Relaxed structures from a DFT study of an interstitial N2 molecule in amorphous In-Ga-Zn oxide (In:Ga:Zn = 1:3:2)

They can include metastable forms and reference structures, such as a clean host or a free molecule. Learned potentials proposed many of the starting structures, and made any amorphous part.

A periodic cell (Ga36In12N2O96Zn24), relaxed in r2SCAN:
170
Lattice="12.808 0 0 0 12.808 0 0 0 12.808" pbc="T T T"
O 0.507 2.834 0.204
O 1.543 9.743 0.202
Ga 1.843 7.925 0.271
Ga 4.852 4.768 0.354
O 10.526 1.627 0.539
O 7.847 12.567 0.578
O 7.862 2.304 0.829
O 9.938 4.539 0.811
O 10.33 7.811 0.767
O 4.771 9.54 0.786
In 1.654 1.016 0.901
Ga 8.088 10.821 0.885
O 5.137 0.354 1.116
O 5.111 6.435 1.184
O 12.082 10.672 1.423
O 2.664 11.992 1.415
In 10.907 12.448 1.5
Ga 6.838 0.93 1.559
O 5.476 3.541 1.589
O 7.932 7.077 1.644
Ga 10.01 2.929 1.773
Zn 9.625 6.155 1.829
Ga 0.483 3.597 1.964
O 2.417 7.699 2.014
O 2.142 2.683 2.136
O 9.497 10.869 2.098
O 0.132 0.284 2.246
Zn 0.971 11.231 2.211
In 10.871 9.197 2.292
O 7.052 10.313 2.312
Ga 6.415 6.699 2.52
Ga 4.109 12.429 2.478
Ga 5.36 9.601 2.601
O 0.73 5.214 2.725
O 11.68 3.056 2.788
O 12.377 7.94 2.881
In 3.957 3.072 2.971
Zn 7.007 3.49 3.02
Zn 2.47 6.009 3.093
O 10.209 0.684 3.186
O 8.897 3.014 3.304
Ga 1.298 8.428 3.287
O 6.963 0.921 3.386
O 5.72 8.055 3.504
O 4.501 10.961 3.468
O 3.843 1.004 3.69
O 3.944 5.032 3.711
O 10.053 5.878 3.686
Ga 8.308 10.441 3.743
O 6.914 5.442 3.832
O 1.314 10.16 3.766
O 9.58 9.099 3.94
In 12.154 1.122 4.014
Ga 8.674 1.084 4.12
In 12.24 6.259 4.146
O 5.574 3.079 4.432
Zn 10.556 3.769 4.491
O 1.608 7.156 4.611
O 1.131 1.981 4.831
Ga 8.531 5.763 4.813
O 8.714 11.968 4.919
Zn 5.537 1.226 5.024
O 12.092 11.973 4.961
Ga 5.215 4.871 5.106
Ga 2.607 1.015 5.163
O 7.104 9.984 5.159
Ga 0.784 11.009 5.339
O 2.34 12.018 5.396
O 4.181 8.889 5.529
O 11.212 2.175 5.584
O 12.037 4.768 5.55
O 11.474 7.686 5.638
Zn 6.098 8.369 5.554
Ga 9.801 8.419 5.611
In 4.106 10.885 5.657
O 8.361 1.596 5.921
O 9.206 4.432 5.862
O 8.329 7.3 5.869
Zn 10.497 11.617 5.929
Zn 0.452 3.384 5.989
O 5.658 12.347 5.98
Ga 7.29 11.53 6.149
In 2.929 7.405 6.265
O 3.851 1.453 6.433
O 6.53 4.723 6.427
O 4.219 5.78 6.452
Zn 7.758 3.313 6.683
O 9.918 9.918 6.705
Ga 10.011 1.636 6.839
O 0.58 9.924 6.783
Ga 12.577 8.264 6.939
Zn 10.63 4.836 7.211
N 0.533 0.334 7.271
O 1.845 3.76 7.285
O 1.098 7.074 7.385
N 0.166 1.329 7.539
O 6.37 7.897 7.491
O 10.458 0.015 7.57
Ga 4.064 0.252 7.827
O 3.716 11.261 7.829
Ga 8.056 7.09 7.881
O 7.651 11.291 7.939
O 9.87 6.469 7.955
O 9.757 2.939 8.111
In 5.429 5.079 8.142
Zn 0.979 5.286 8.106
O 3.381 8.267 8.157
Ga 9.085 10.207 8.318
O 12.103 4.384 8.376
O 11.871 8.66 8.606
Ga 2.495 2.816 8.678
O 7.001 3.048 8.65
Ga 5.061 8.008 8.776
Zn 0.192 10.295 8.817
O 5.463 0.598 8.949
O 2.692 0.986 8.905
O 7.301 5.839 9.039
O 4.213 3.505 9.058
O 8.823 8.543 9.084
Ga 10.506 7.598 9.238
Zn 1.786 7.838 9.231
Ga 3.448 10.311 9.419
Ga 11.008 12.72 9.357
Ga 5.56 2.329 9.546
Ga 8.599 2.581 9.464
Zn 7.076 12.395 9.469
O 12.728 12.012 9.57
Ga 12.117 3.209 9.733
O 4.887 6.394 9.749
O 9.981 11.124 9.659
O 1.752 9.673 9.786
O 1.569 6.018 9.917
O 5.042 9.472 9.874
O 8.578 0.796 10.007
O 1.185 2.911 10.086
O 11.363 1.564 10.221
In 1.662 0.14 10.516
Zn 3.309 5.935 10.826
Ga 6.886 6.187 10.802
O 11.12 6.862 10.777
Zn 0.003 5.737 11.012
O 3.343 11.563 11.001
O 8.818 3.264 11.167
O 11.553 4.245 11.197
Zn 6.44 9.831 11.16
O 6.386 11.715 11.165
O 5.887 1.971 11.308
Ga 9.996 10.552 11.408
O 8.629 6.164 11.557
O 11.55 9.603 11.565
In 4.823 0.226 11.744
O 6.451 7.872 11.732
Zn 2.136 3.191 11.822
O 6.09 4.844 11.788
Ga 9.833 4.759 11.758
O 2.902 1.326 11.952
O 3.299 7.591 11.971
In 8.928 1.005 12.063
Zn 12.019 1.672 12.099
Zn 7.048 3.279 12.22
Ga 11.58 7.894 12.232
O 8.448 9.774 12.185
O 10.301 12.133 12.235
O 0.424 12.776 12.225
O 3.245 4.65 12.306
Zn 0.057 10.822 12.342
O 0.357 7.024 12.519
Zn 8.383 7.754 12.703
Ga 4.899 7.858 12.799
Zn 3.219 10.598 12.775

A periodic cell (Ga36In12N2O96Zn24), relaxed in HSE06:
170
Lattice="12.808 0 0 0 12.808 0 0 0 12.808" pbc="T T T"
Ga 4.902 7.85 0
O 0.501 2.824 0.213
O 1.544 9.737 0.202
Ga 1.839 7.923 0.277
Ga 4.861 4.772 0.355
O 10.515 1.621 0.549
O 7.825 12.538 0.574
O 7.826 2.27 0.784
O 9.942 4.536 0.816
O 10.334 7.823 0.78
O 4.775 9.532 0.789
In 1.64 1.01 0.903
Ga 8.102 10.808 0.899
O 5.13 0.341 1.111
O 5.125 6.433 1.19
O 12.078 10.672 1.441
O 2.653 11.998 1.419
In 10.903 12.442 1.518
Ga 6.83 0.911 1.551
O 5.468 3.545 1.591
O 7.932 7.072 1.649
Ga 10.039 2.936 1.778
Zn 9.626 6.154 1.832
Ga 0.489 3.587 1.972
O 2.395 7.688 2.018
O 2.146 2.673 2.129
O 9.505 10.862 2.107
O 0.123 0.287 2.247
Zn 0.967 11.237 2.223
In 10.878 9.195 2.3
O 7.068 10.292 2.32
Ga 6.421 6.701 2.531
Ga 4.101 12.426 2.472
Ga 5.369 9.603 2.599
O 0.718 5.202 2.737
O 11.689 3.047 2.79
O 12.366 7.937 2.907
In 3.958 3.068 2.958
Zn 7.002 3.483 3.029
Zn 2.457 6.002 3.107
O 10.215 0.672 3.196
O 8.899 3.003 3.279
Ga 1.29 8.417 3.294
O 6.971 0.931 3.371
O 5.716 8.057 3.5
O 4.508 10.963 3.456
O 3.834 1.004 3.676
O 3.922 5.004 3.723
O 10.053 5.87 3.689
O 6.917 5.444 3.842
O 1.3 10.149 3.763
Ga 8.317 10.431 3.752
O 9.602 9.107 3.95
In 12.151 1.116 4.019
Ga 8.675 1.087 4.113
In 12.23 6.253 4.15
O 5.561 3.07 4.419
Zn 10.552 3.76 4.505
O 1.614 7.159 4.617
O 1.128 1.969 4.825
Ga 8.537 5.765 4.817
O 8.711 11.964 4.914
Zn 5.528 1.216 5.013
O 12.101 11.974 4.96
Ga 2.602 1.002 5.143
Ga 5.202 4.852 5.107
O 7.129 9.971 5.17
Ga 0.785 11.004 5.331
O 2.342 12.007 5.376
O 12.041 4.763 5.541
O 4.173 8.912 5.527
O 11.207 2.163 5.577
Zn 6.084 8.384 5.558
Ga 9.81 8.424 5.618
O 11.474 7.674 5.652
In 4.106 10.897 5.652
O 8.372 1.598 5.908
O 9.201 4.434 5.864
O 8.354 7.295 5.879
Zn 10.499 11.621 5.919
O 5.666 12.326 5.947
Zn 0.484 3.401 5.967
Ga 7.296 11.523 6.146
In 2.939 7.415 6.256
O 3.838 1.426 6.415
O 6.494 4.676 6.438
O 4.233 5.808 6.435
Zn 7.773 3.313 6.716
O 9.931 9.924 6.706
Ga 10.011 1.632 6.834
O 0.577 9.922 6.77
Ga 12.588 8.261 6.933
Zn 10.624 4.838 7.222
N 0.552 0.338 7.253
O 1.844 3.77 7.292
O 1.111 7.077 7.373
N 0.187 1.32 7.544
O 6.372 7.901 7.488
O 10.477 0.022 7.57
Ga 4.039 0.263 7.832
O 3.709 11.275 7.825
Ga 8.058 7.108 7.889
O 7.673 11.308 7.933
O 9.859 6.465 7.978
O 9.736 2.923 8.106
In 5.416 5.096 8.134
Zn 0.968 5.293 8.115
O 3.39 8.282 8.134
Ga 9.107 10.231 8.316
O 12.098 4.376 8.38
O 11.881 8.66 8.595
Ga 2.491 2.833 8.687
O 7.017 3.057 8.674
Ga 5.059 8.003 8.767
Zn 0.216 10.293 8.803
O 5.477 0.618 8.887
O 2.69 1.004 8.926
O 4.218 3.509 9.024
O 7.276 5.874 9.045
O 8.842 8.565 9.067
Ga 10.513 7.612 9.229
Zn 1.803 7.842 9.208
Ga 11.052 12.724 9.344
Ga 3.458 10.314 9.408
Ga 5.556 2.332 9.514
Ga 8.607 2.571 9.48
Zn 7.063 12.409 9.462
O 12.761 12.017 9.557
O 4.853 6.393 9.722
O 9.998 11.146 9.666
Ga 12.131 3.221 9.75
O 1.771 9.675 9.773
O 1.56 6.036 9.919
O 5.041 9.468 9.86
O 8.551 0.806 10.05
O 1.197 2.954 10.092
O 11.384 1.566 10.215
In 1.677 0.124 10.527
Zn 3.299 5.935 10.832
Ga 6.905 6.187 10.815
O 11.121 6.897 10.774
Zn 12.8 5.768 11.015
O 3.346 11.566 11.001
O 6.35 11.721 11.147
O 8.817 3.273 11.169
O 11.548 4.267 11.192
Zn 6.426 9.837 11.155
O 5.825 1.978 11.28
Ga 9.992 10.569 11.413
O 8.641 6.166 11.565
O 11.536 9.617 11.582
O 6.445 7.869 11.731
In 4.813 0.231 11.752
Zn 2.139 3.18 11.842
Ga 9.83 4.749 11.768
O 6.098 4.856 11.796
O 2.886 1.31 11.965
O 3.3 7.58 11.993
In 8.916 0.991 12.091
Zn 12.012 1.647 12.109
Zn 7.025 3.255 12.175
Ga 11.57 7.909 12.236
O 8.449 9.781 12.187
O 0.427 12.77 12.22
O 3.26 4.64 12.305
O 10.29 12.133 12.267
Zn 0.053 10.816 12.364
O 0.344 7.042 12.529
Zn 8.382 7.755 12.712
Zn 3.214 10.594 12.78
